Relaxed structures: Fm-3m CoSi2(110) on Pm-3m RuAl(110)

2 cells of CoSi2(110) on 3 of RuAl(110), with [001] along [1-11]; the film is strained by −2.8% and −2.8% in the plane and +2.2% along its normal. The learned potential PET-MAD placed the film on the substrate, for up to three pairs of terminations. DFT then relaxed up to 6 Å on each side of the interface, with the rest of the substrate held and the rest of the film rigid, and the same atoms of each slab alone.

The interface (18 Al, 14 Co, 18 Ru and 28 Si atoms), relaxed in r2SCAN+rVV10:
78
Lattice="2.9786 4.2124 0 -5.9573 4.2124 0 0 0 38.4" pbc="T T F"
Ru -2.975 2.103 7.186
Ru 0.003 2.103 7.186
Al -4.465 4.21 7.22
Al -1.486 4.21 7.22
Al 1.493 4.21 7.22
Ru -2.975 6.316 7.186
Al -1.487 2.102 9.258
Ru -2.977 4.208 9.292
Ru 0.002 4.208 9.292
Al -4.466 6.315 9.258
Al -1.487 6.315 9.258
Ru -2.977 8.421 9.292
Ru -2.977 2.105 11.362
Ru 0.002 2.105 11.362
Al -4.467 4.211 11.377
Al -1.488 4.211 11.377
Al 1.491 4.211 11.377
Ru -2.977 6.317 11.362
Al -1.487 2.105 13.461
Ru -2.976 4.216 13.49
Ru 0.001 4.212 13.476
Al -4.457 6.312 13.463
Al -1.496 6.325 13.464
Ru -2.977 8.421 13.488
Ru 0.017 2.108 15.561
Al -4.465 4.212 15.632
Al -1.485 4.21 15.583
Al 1.489 4.217 15.577
Ru -2.978 6.319 15.596
Ru -0.012 6.32 15.562
Al -1.483 2.112 17.493
Al 1.463 2.079 17.579
Al -1.464 6.337 17.571
Ru -2.933 4.226 17.83
Ru 0.009 4.215 17.818
Ru 2.93 4.198 17.809
Si -0.757 3.122 19.823
Co 1.51 3.185 19.768
Co -1.456 5.266 19.768
Si 0.807 5.323 19.821
Si -2.181 7.413 19.838
Si -3.708 5.267 19.859
Co -1.464 2.118 21.687
Si 0.799 2.156 21.702
Co -4.443 4.226 21.698
Si 2.238 4.185 21.725
Si -2.185 4.264 21.726
Si -0.75 6.297 21.701
Si -0.736 3.146 23.624
Co 1.515 3.173 23.622
Si -3.715 5.256 23.622
Co -1.464 5.278 23.621
Si 0.788 5.304 23.623
Si -2.191 7.407 23.62
Co -1.463 2.119 25.536
Si 0.787 2.144 25.536
Co -4.442 4.225 25.536
Si -2.191 4.25 25.536
Si 2.241 4.198 25.536
Si -0.737 6.304 25.536
Si -0.732 3.152 27.417
Si -3.711 5.258 27.417
Si 0.784 5.298 27.417
Si -2.194 7.405 27.417
Co 1.515 3.172 27.472
Co -1.464 5.278 27.472
Co -1.468 2.12 29.288
Co -4.447 4.226 29.288
Si 0.789 2.151 29.391
Si 2.235 4.197 29.392
Si -2.19 4.258 29.391
Si -0.743 6.303 29.392
Si -0.756 3.128 31.23
Si -3.735 5.235 31.23
Si 0.796 5.328 31.228
Si -2.183 7.434 31.228
Co 1.508 3.175 31.281
Co -1.471 5.282 31.281

The strained slab of Fm-3m CoSi2(110) alone (14 Co and 28 Si atoms), relaxed in r2SCAN+rVV10:
42
Lattice="2.9786 4.2124 0 -5.9573 4.2124 0 0 0 25.6" pbc="T T F"
Co 1.514 3.176 6.986
Co -1.465 5.282 6.985
Si -0.758 3.122 7.091
Si -3.737 5.228 7.091
Si 0.807 5.336 7.091
Si -2.172 7.442 7.091
Si 0.797 2.161 8.931
Si 2.232 4.191 8.93
Si -2.182 4.267 8.931
Si -0.746 6.297 8.93
Co -1.464 2.122 9.008
Co -4.443 4.229 9.008
Si -0.736 3.151 10.896
Co 1.516 3.176 10.865
Si -3.715 5.257 10.896
Co -1.463 5.282 10.864
Si 0.789 5.307 10.897
Si -2.19 7.413 10.897
Co -1.462 2.123 12.8
Si 0.789 2.148 12.8
Co -4.44 4.229 12.8
Si 2.243 4.202 12.8
Si -2.189 4.254 12.8
Si -0.735 6.308 12.8
Si -0.73 3.156 14.681
Co 1.517 3.176 14.736
Si -3.709 5.262 14.681
Co -1.462 5.282 14.736
Si 0.786 5.302 14.68
Si -2.193 7.409 14.68
Co -1.466 2.124 16.551
Co -4.445 4.23 16.551
Si 0.791 2.155 16.654
Si 2.237 4.201 16.655
Si -2.188 4.262 16.654
Si -0.741 6.307 16.655
Si -0.754 3.132 18.493
Co 1.51 3.179 18.545
Si -3.733 5.239 18.493
Co -1.469 5.286 18.545
Si 0.797 5.332 18.492
Si -2.181 7.438 18.492
